Relaxed crystal structures

ZrTa2C2 (Fddd), relaxed in r2SCAN:
{"group": "Fddd", "origin": 2, "cell": {"a": 9.269, "b": 6.261, "c": 18.872}, "sites": [["Zr", "16f", 0.125, 0.3786, 0.125], ["Ta", "32h", 0.3612, 0.1263, 0.0446], ["C", "16g", 0.125, 0.125, 0.0403], ["C", "16g", 0.125, 0.125, 0.3741]]}

ZrTa2C2 (P-3m1), relaxed in r2SCAN:
{"group": "P-3m1", "cell": {"a": 3.201, "c": 7.687}, "sites": [["Zr", "1a", 0, 0, 0], ["Ta", "2d", "2/3", "1/3", 0.3334], ["C", "2d", "1/3", "2/3", 0.1899]]}

ZrTa2C2 (R-3m), relaxed in r2SCAN:
{"group": "R-3m", "cell": {"a": 3.194, "c": 45.887}, "sites": [["Zr", "6c", 0, 0, 0.3038], ["Ta", "6c", 0, 0, 0.0871], ["Ta", "6c", 0, 0, 0.1935], ["C", "3a", 0, 0, 0], ["C", "6c", 0, 0, 0.3954], ["C", "3b", 0, 0, 0.5]]}

ZrTa2C2 (R3m), relaxed in r2SCAN:
{"group": "R3m", "cell": {"a": 3.202, "c": 22.941}, "sites": [["Ta", "3a", 0, 0, 0], ["Zr", "3a", 0, 0, 0.7798], ["Ta", "3a", 0, 0, 0.2259], ["C", "3a", 0, 0, 0.3891], ["C", "3a", 0, 0, 0.6096]]}

ZrTa2C2 (Cm), relaxed in r2SCAN:
{"group": "Cm", "cell": {"a": 5.495, "b": 9.539, "c": 7.826, "beta": 90.39}, "sites": [["Zr", "2a", 0, 0, 0], ["Zr", "4b", 0.0142, 0.3282, 0.9978], ["Ta", "2a", 0.3277, 0, 0.6703], ["Ta", "2a", 0.6946, 0, 0.3367], ["Ta", "4b", 0.1703, 0.1656, 0.3378], ["Ta", "4b", 0.3453, 0.3383, 0.6654], ["C", "2a", 0.0082, 0, 0.4985], ["C", "2a", 0.6766, 0, 0.8193], ["C", "4b", 0.1729, 0.1666, 0.8188], ["C", "4b", 0.3433, 0.3336, 0.1844]]}

ZrTa2C2 (Cm), no spin, relaxed in r2SCAN:
{"group": "Cm", "cell": {"a": 5.488, "b": 9.541, "c": 7.868, "beta": 90.45}, "sites": [["Ta", "2a", 0, 0, 0], ["Ta", "4b", 0.0281, 0.324, 0.9957], ["Ta", "2a", 0.3362, 0, 0.6895], ["Zr", "2a", 0.6968, 0, 0.3358], ["Zr", "4b", 0.1841, 0.1664, 0.3384], ["Ta", "4b", 0.3567, 0.3402, 0.6781], ["C", "2a", 0.02, 0, 0.514], ["C", "2a", 0.6866, 0, 0.8379], ["C", "4b", 0.1833, 0.1675, 0.8367], ["C", "4b", 0.3534, 0.3338, 0.1592]]}

Zr2Ta2C3 (R-3m), no spin, relaxed in r2SCAN:
{"group": "R-3m", "cell": {"a": 3.232, "c": 31.077}, "sites": [["Zr", "6c", 0, 0, 0.29], ["Ta", "6c", 0, 0, 0.1277], ["C", "3a", 0, 0, 0], ["C", "6c", 0, 0, 0.4244]]}

ZrTa2C2 (P3m1), no spin, relaxed in r2SCAN:
{"group": "P3m1", "cell": {"a": 3.208, "c": 7.651}, "sites": [["Ta", "1a", 0, 0, 0], ["Zr", "1c", "2/3", "1/3", 0.3348], ["Ta", "1b", "1/3", "2/3", 0.6839], ["C", "1b", "1/3", "2/3", 0.1648], ["C", "1c", "2/3", "1/3", 0.8279]]}
